Relaxed structures from a DFT study of Ti(HN(CH3)2)(NH) adsorbed on N/Ti-terminated TiN(100)

They can include metastable forms and reference structures, such as a clean host or a free molecule. Learned potentials proposed many of the starting structures, and made any amorphous part.

A slab (C2H8N50Ti49), relaxed in rev-vdW-DF2 with the first 48 atoms held:
109
Lattice="10.7848 0 0 -4.148 9.9552 0 0 0 25" pbc="T T F"
N 0.01 0 6
Ti 2.084 0.415 6
N 4.158 0.83 6
Ti 6.232 1.244 6
N 8.306 1.659 6
Ti -0.405 2.074 6
N 1.669 2.489 6
Ti 3.743 2.904 6
N 5.817 3.318 6
Ti 7.891 3.733 6
N -0.82 4.148 6
Ti 1.254 4.563 6
N 3.328 4.978 6
Ti 5.402 5.392 6
N 7.476 5.807 6
Ti -1.234 6.222 6
N 0.84 6.637 6
Ti 2.914 7.052 6
N 4.988 7.466 6
Ti 7.062 7.881 6
N -1.649 8.296 6
Ti 0.425 8.711 6
N 2.499 9.126 6
Ti 4.573 9.54 6
Ti 0.01 0 8.115
N 2.084 0.415 8.115
Ti 4.158 0.83 8.115
N 6.232 1.244 8.115
Ti 8.306 1.659 8.115
N -0.405 2.074 8.115
Ti 1.669 2.489 8.115
N 3.743 2.904 8.115
Ti 5.817 3.318 8.115
N 7.891 3.733 8.115
Ti -0.82 4.148 8.115
N 1.254 4.563 8.115
Ti 3.328 4.978 8.115
N 5.402 5.392 8.115
Ti 7.476 5.807 8.115
N -1.234 6.222 8.115
Ti 0.84 6.637 8.115
N 2.914 7.052 8.115
Ti 4.988 7.466 8.115
N 7.062 7.881 8.115
Ti -1.649 8.296 8.115
N 0.425 8.711 8.115
Ti 2.499 9.126 8.115
N 4.573 9.54 8.115
N 0.01 0.006 10.237
Ti 2.076 0.439 10.235
N 4.157 0.828 10.243
Ti 6.235 1.241 10.222
N 1.667 2.491 10.245
Ti 3.732 2.895 10.217
N 5.82 3.319 10.242
Ti 7.92 3.725 10.222
Ti 1.236 4.541 10.217
N 3.329 4.978 10.238
Ti 5.412 5.394 10.209
N 7.48 5.801 10.242
Ti -1.231 6.183 10.23
N 0.839 6.636 10.24
Ti 2.917 7.055 10.21
N 4.988 7.465 10.233
Ti 7.061 7.878 10.213
N -1.647 8.291 10.244
Ti 0.424 8.72 10.21
N 2.495 9.124 10.239
Ti 4.569 9.547 10.221
N 8.305 1.66 10.258
Ti -0.404 2.1 10.327
N -0.82 4.149 10.265
Ti 4.169 0.819 12.239
Ti 5.806 3.33 12.229
Ti 3.344 5 12.224
Ti 7.462 5.806 12.232
Ti 0.855 6.637 12.227
Ti 4.975 7.455 12.223
Ti -1.633 8.285 12.227
Ti 2.494 9.107 12.233
Ti 6.646 9.871 12.226
Ti 8.224 1.632 12.295
Ti 1.759 2.527 12.296
N 7.862 3.735 12.341
N 1.288 4.593 12.325
N 2.089 0.399 12.42
N 6.224 1.239 12.398
N -0.4 2.061 12.415
N 3.756 2.91 12.399
Ti -0.84 4.211 12.443
N 5.404 5.391 12.383
N -1.236 6.242 12.396
N 2.914 7.049 12.386
N 7.058 7.874 12.396
N 0.425 8.707 12.384
N 4.564 9.518 12.38
Ti -0.256 2.174 14.322
N -0.727 3.921 14.502
H 1.552 0.421 14.764
H -0.73 4.746 15.107
H 6.411 8.86 15.121
N 0.882 0.663 15.517
C 6.854 9.382 15.982
H 2.145 2.22 16.172
H -3.212 8.707 16.48
C 1.626 1.347 16.595
H 6.054 9.634 16.69
H 2.366 0.675 17.064
H 0.922 1.69 17.367

A slab (C2H8N50Ti49), relaxed in rev-vdW-DF2 with the first 48 atoms held:
109
Lattice="10.7848 0 0 -4.148 9.9552 0 0 0 25" pbc="T T F"
N 0.01 0 6
Ti 2.084 0.415 6
N 4.158 0.83 6
Ti 6.232 1.244 6
N 8.306 1.659 6
Ti -0.405 2.074 6
N 1.669 2.489 6
Ti 3.743 2.904 6
N 5.817 3.318 6
Ti 7.891 3.733 6
N -0.82 4.148 6
Ti 1.254 4.563 6
N 3.328 4.978 6
Ti 5.402 5.392 6
N 7.476 5.807 6
Ti -1.234 6.222 6
N 0.84 6.637 6
Ti 2.914 7.052 6
N 4.988 7.466 6
Ti 7.062 7.881 6
N -1.649 8.296 6
Ti 0.425 8.711 6
N 2.499 9.126 6
Ti 4.573 9.54 6
Ti 0.01 0 8.115
N 2.084 0.415 8.115
Ti 4.158 0.83 8.115
N 6.232 1.244 8.115
Ti 8.306 1.659 8.115
N -0.405 2.074 8.115
Ti 1.669 2.489 8.115
N 3.743 2.904 8.115
Ti 5.817 3.318 8.115
N 7.891 3.733 8.115
Ti -0.82 4.148 8.115
N 1.254 4.563 8.115
Ti 3.328 4.978 8.115
N 5.402 5.392 8.115
Ti 7.476 5.807 8.115
N -1.234 6.222 8.115
Ti 0.84 6.637 8.115
N 2.914 7.052 8.115
Ti 4.988 7.466 8.115
N 7.062 7.881 8.115
Ti -1.649 8.296 8.115
N 0.425 8.711 8.115
Ti 2.499 9.126 8.115
N 4.573 9.54 8.115
Ti 2.056 0.422 10.222
N 4.155 0.829 10.242
Ti 6.244 1.253 10.218
N 8.308 1.657 10.246
Ti 3.741 2.906 10.222
N 5.818 3.319 10.243
Ti 7.898 3.709 10.234
N -0.819 4.142 10.237
Ti 1.258 4.556 10.221
N 3.332 4.979 10.239
Ti 5.403 5.383 10.21
N 7.474 5.812 10.244
Ti -1.233 6.225 10.213
N 0.839 6.638 10.233
Ti 2.91 7.048 10.21
N 4.988 7.467 10.24
Ti 7.059 7.92 10.23
N -1.653 8.302 10.242
Ti 0.416 8.709 10.209
N 2.499 9.126 10.238
Ti 4.591 9.562 10.217
Ti -0.406 2.048 10.326
N 1.67 2.488 10.258
N -4.137 9.954 10.265
Ti 4.169 0.818 12.229
Ti 5.806 3.329 12.239
Ti -0.82 4.232 12.226
Ti 3.333 4.997 12.234
Ti 7.46 5.818 12.227
Ti 0.852 6.648 12.223
Ti 4.972 7.465 12.227
Ti -1.634 8.296 12.232
Ti 2.484 9.104 12.224
N 2.114 0.412 12.341
Ti 8.217 1.623 12.297
Ti 1.752 2.515 12.296
N 4.539 9.511 12.325
N 6.22 1.238 12.399
N -0.409 2.087 12.414
N 3.752 2.909 12.398
N 7.886 3.749 12.418
N 1.263 4.585 12.381
N 5.402 5.396 12.384
N -1.231 6.229 12.396
N 2.913 7.054 12.386
N 7.063 7.861 12.396
N 0.423 8.713 12.383
Ti -4.118 9.891 12.442
Ti -0.54 1.973 14.322
N -0.08 0.223 14.503
H 8.484 3.784 14.79
H 6.564 9.353 15.107
H -0.441 5.206 15.174
N 9.148 3.499 15.533
C -0.916 4.692 16.023
H 7.827 1.978 16.156
H -1.604 5.392 16.53
C 8.38 2.82 16.597
H -0.133 4.388 16.73
H 7.668 3.509 17.084
H 9.072 2.432 17.358

A slab (C2H8N50Ti49), relaxed in rev-vdW-DF2 with the first 48 atoms held:
109
Lattice="10.7848 0 0 -4.148 9.9552 0 0 0 25" pbc="T T F"
N 0.01 0 6
Ti 2.084 0.415 6
N 4.158 0.83 6
Ti 6.232 1.244 6
N 8.306 1.659 6
Ti -0.405 2.074 6
N 1.669 2.489 6
Ti 3.743 2.904 6
N 5.817 3.318 6
Ti 7.891 3.733 6
N -0.82 4.148 6
Ti 1.254 4.563 6
N 3.328 4.978 6
Ti 5.402 5.392 6
N 7.476 5.807 6
Ti -1.234 6.222 6
N 0.84 6.637 6
Ti 2.914 7.052 6
N 4.988 7.466 6
Ti 7.062 7.881 6
N -1.649 8.296 6
Ti 0.425 8.711 6
N 2.499 9.126 6
Ti 4.573 9.54 6
Ti 0.01 0 8.115
N 2.084 0.415 8.115
Ti 4.158 0.83 8.115
N 6.232 1.244 8.115
Ti 8.306 1.659 8.115
N -0.405 2.074 8.115
Ti 1.669 2.489 8.115
N 3.743 2.904 8.115
Ti 5.817 3.318 8.115
N 7.891 3.733 8.115
Ti -0.82 4.148 8.115
N 1.254 4.563 8.115
Ti 3.328 4.978 8.115
N 5.402 5.392 8.115
Ti 7.476 5.807 8.115
N -1.234 6.222 8.115
Ti 0.84 6.637 8.115
N 2.914 7.052 8.115
Ti 4.988 7.466 8.115
N 7.062 7.881 8.115
Ti -1.649 8.296 8.115
N 0.425 8.711 8.115
Ti 2.499 9.126 8.115
N 4.573 9.54 8.115
N 0.01 -0.001 10.24
Ti 2.088 0.413 10.22
Ti -0.418 2.066 10.218
N 1.67 2.49 10.241
Ti 3.769 2.895 10.221
Ti 7.872 3.711 10.219
N -0.821 4.147 10.239
Ti 1.261 4.565 10.21
N 3.33 4.973 10.241
Ti 5.406 5.355 10.23
N 7.477 5.806 10.24
Ti -1.231 6.224 10.211
N 0.839 6.637 10.236
Ti 2.912 7.051 10.213
N 4.991 7.461 10.238
Ti 7.063 7.889 10.21
N -1.651 8.295 10.24
Ti 0.422 8.721 10.227
N 2.499 9.133 10.239
Ti 4.567 9.562 10.224
N 4.157 0.831 10.253
Ti 6.229 1.267 10.327
N 8.303 1.66 10.256
N 5.816 3.319 10.264
Ti 1.653 2.501 12.228
Ti -0.811 4.165 12.226
Ti 3.313 4.977 12.23
Ti 7.492 5.809 12.228
Ti 0.828 6.628 12.226
Ti 5.007 7.458 12.221
Ti -1.655 8.279 12.234
Ti 2.518 9.047 12.23
Ti -4.132 9.942 12.235
Ti 4.074 0.814 12.3
Ti 8.386 1.675 12.305
N 3.706 2.912 12.332
N 7.92 3.756 12.335
N 2.073 0.411 12.399
N 6.232 1.233 12.412
N -0.398 2.076 12.396
Ti 5.801 3.388 12.424
N 1.253 4.562 12.383
N 5.401 5.412 12.395
N -1.233 6.22 12.388
N 2.914 7.046 12.398
N 7.064 7.878 12.385
N 0.419 8.691 12.397
N 4.584 9.522 12.385
Ti 6.18 1.333 14.332
N 5.853 3.098 14.51
H 3.004 8.083 14.967
H 5.731 3.939 15.076
H 0.584 8.535 15.375
H 4.214 9.233 15.59
C 3.259 8.74 15.813
N 2.196 9.762 15.969
C 0.88 9.134 16.247
H 0.121 9.913 16.398
H 3.352 8.123 16.724
H 6.596 0.389 16.781
H 0.934 8.485 17.139

A slab (C2H8N50Ti49), relaxed in rev-vdW-DF2 with the first 48 atoms held:
109
Lattice="10.7848 0 0 -4.148 9.9552 0 0 0 25" pbc="T T F"
N 0.01 0 6
Ti 2.084 0.415 6
N 4.158 0.83 6
Ti 6.232 1.244 6
N 8.306 1.659 6
Ti -0.405 2.074 6
N 1.669 2.489 6
Ti 3.743 2.904 6
N 5.817 3.318 6
Ti 7.891 3.733 6
N -0.82 4.148 6
Ti 1.254 4.563 6
N 3.328 4.978 6
Ti 5.402 5.392 6
N 7.476 5.807 6
Ti -1.234 6.222 6
N 0.84 6.637 6
Ti 2.914 7.052 6
N 4.988 7.466 6
Ti 7.062 7.881 6
N -1.649 8.296 6
Ti 0.425 8.711 6
N 2.499 9.126 6
Ti 4.573 9.54 6
Ti 0.01 0 8.115
N 2.084 0.415 8.115
Ti 4.158 0.83 8.115
N 6.232 1.244 8.115
Ti 8.306 1.659 8.115
N -0.405 2.074 8.115
Ti 1.669 2.489 8.115
N 3.743 2.904 8.115
Ti 5.817 3.318 8.115
N 7.891 3.733 8.115
Ti -0.82 4.148 8.115
N 1.254 4.563 8.115
Ti 3.328 4.978 8.115
N 5.402 5.392 8.115
Ti 7.476 5.807 8.115
N -1.234 6.222 8.115
Ti 0.84 6.637 8.115
N 2.914 7.052 8.115
Ti 4.988 7.466 8.115
N 7.062 7.881 8.115
Ti -1.649 8.296 8.115
N 0.425 8.711 8.115
Ti 2.499 9.126 8.115
N 4.573 9.54 8.115
Ti 2.089 0.412 10.219
N 4.156 0.832 10.247
Ti -0.418 2.066 10.217
N 1.669 2.49 10.24
Ti 3.768 2.895 10.22
Ti 7.871 3.712 10.218
N -0.822 4.147 10.239
Ti 1.26 4.566 10.21
N 3.33 4.973 10.24
Ti 5.407 5.352 10.229
N 7.477 5.805 10.241
Ti -1.231 6.225 10.213
N 0.84 6.638 10.239
Ti 2.912 7.051 10.211
N 4.992 7.46 10.238
Ti 7.065 7.887 10.211
N -1.65 8.295 10.243
Ti 0.423 8.724 10.235
N 2.5 9.132 10.238
Ti 4.568 9.559 10.22
N -4.138 9.954 10.239
Ti 6.224 1.268 10.326
N 8.302 1.659 10.258
N 5.816 3.319 10.265
Ti 1.645 2.503 12.227
Ti -0.813 4.165 12.226
Ti 3.314 4.975 12.228
Ti 7.491 5.808 12.23
Ti 0.831 6.626 12.23
Ti 5.009 7.455 12.221
Ti -1.657 8.278 12.239
Ti 2.532 9.049 12.227
Ti -4.135 9.941 12.233
Ti 4.058 0.826 12.297
Ti 8.386 1.669 12.296
N 3.7 2.915 12.327
N 7.918 3.75 12.339
N 2.068 0.412 12.399
N 6.227 1.231 12.413
N -0.402 2.075 12.395
Ti 5.809 3.385 12.441
N 1.252 4.564 12.384
N 5.401 5.41 12.395
N -1.233 6.22 12.388
N 2.918 7.046 12.395
N 7.065 7.877 12.384
N 0.423 8.694 12.421
N 4.587 9.521 12.379
Ti 6.056 1.28 14.322
N 5.832 3.075 14.502
H 0.93 8.926 14.83
H 5.572 3.854 15.111
H 3.164 8.21 15.106
N 1.486 9.417 15.553
C 2.592 8.538 15.986
H 3.897 0.424 16.266
H 2.208 7.649 16.517
H 3.266 9.09 16.656
C 0.583 9.783 16.665
H 0.182 8.888 17.171
H 5.282 0.432 17.4

A slab (C2H8N50Ti49), relaxed in rev-vdW-DF2 with the first 48 atoms held:
109
Lattice="10.7848 0 0 -4.148 9.9552 0 0 0 25" pbc="T T F"
N 0.01 0 6
Ti 2.084 0.415 6
N 4.158 0.83 6
Ti 6.232 1.244 6
N 8.306 1.659 6
Ti -0.405 2.074 6
N 1.669 2.489 6
Ti 3.743 2.904 6
N 5.817 3.318 6
Ti 7.891 3.733 6
N -0.82 4.148 6
Ti 1.254 4.563 6
N 3.328 4.978 6
Ti 5.402 5.392 6
N 7.476 5.807 6
Ti -1.234 6.222 6
N 0.84 6.637 6
Ti 2.914 7.052 6
N 4.988 7.466 6
Ti 7.062 7.881 6
N -1.649 8.296 6
Ti 0.425 8.711 6
N 2.499 9.126 6
Ti 4.573 9.54 6
Ti 0.01 0 8.115
N 2.084 0.415 8.115
Ti 4.158 0.83 8.115
N 6.232 1.244 8.115
Ti 8.306 1.659 8.115
N -0.405 2.074 8.115
Ti 1.669 2.489 8.115
N 3.743 2.904 8.115
Ti 5.817 3.318 8.115
N 7.891 3.733 8.115
Ti -0.82 4.148 8.115
N 1.254 4.563 8.115
Ti 3.328 4.978 8.115
N 5.402 5.392 8.115
Ti 7.476 5.807 8.115
N -1.234 6.222 8.115
Ti 0.84 6.637 8.115
N 2.914 7.052 8.115
Ti 4.988 7.466 8.115
N 7.062 7.881 8.115
Ti -1.649 8.296 8.115
N 0.425 8.711 8.115
Ti 2.499 9.126 8.115
N 4.573 9.54 8.115
Ti 2.087 0.421 10.211
N 4.157 0.828 10.243
Ti 6.23 1.258 10.235
N 8.307 1.666 10.238
Ti -0.41 2.093 10.22
N 1.669 2.488 10.239
Ti 3.748 2.901 10.219
N 5.815 3.321 10.246
Ti 1.241 4.555 10.217
N 3.327 4.979 10.24
Ti 5.428 5.384 10.22
Ti -1.255 6.2 10.218
N 0.837 6.636 10.239
Ti 2.919 7.055 10.21
N 4.989 7.462 10.24
Ti 7.066 7.841 10.229
N -1.649 8.294 10.241
Ti 0.428 8.714 10.213
N 2.499 9.127 10.239
Ti 4.571 9.54 10.211
N -4.134 9.948 10.238
Ti 7.883 3.757 10.325
N -0.823 4.147 10.258
N 7.475 5.808 10.265
Ti 4.15 0.812 12.238
Ti 8.341 1.583 12.227
Ti 1.672 2.475 12.233
Ti 3.304 4.992 12.227
Ti 0.845 6.653 12.226
Ti 4.973 7.464 12.228
Ti -1.635 8.296 12.23
Ti 2.49 9.114 12.23
Ti -4.117 9.944 12.221
Ti 5.716 3.317 12.296
Ti -0.74 4.158 12.295
N 5.359 5.404 12.326
N -1.208 6.239 12.339
N 2.087 0.411 12.384
N 6.23 1.228 12.422
N -0.391 2.055 12.379
N 3.727 2.901 12.399
N 7.886 3.72 12.414
N 1.257 4.564 12.394
Ti 7.468 5.874 12.442
N 2.911 7.053 12.384
N 7.06 7.899 12.395
N 0.426 8.709 12.388
N 4.577 9.535 12.394
Ti 7.706 3.767 14.322
N 7.488 5.562 14.502
H 6.72 1.456 14.782
H 8.949 0.759 15.148
H 7.22 6.339 15.111
N 7.241 1.946 15.533
C 8.334 1.07 16.005
H 5.47 2.892 16.178
H 7.935 0.171 16.507
C 6.288 2.295 16.607
H 8.971 1.619 16.713
H 5.868 1.392 17.084
H 6.802 2.893 17.373
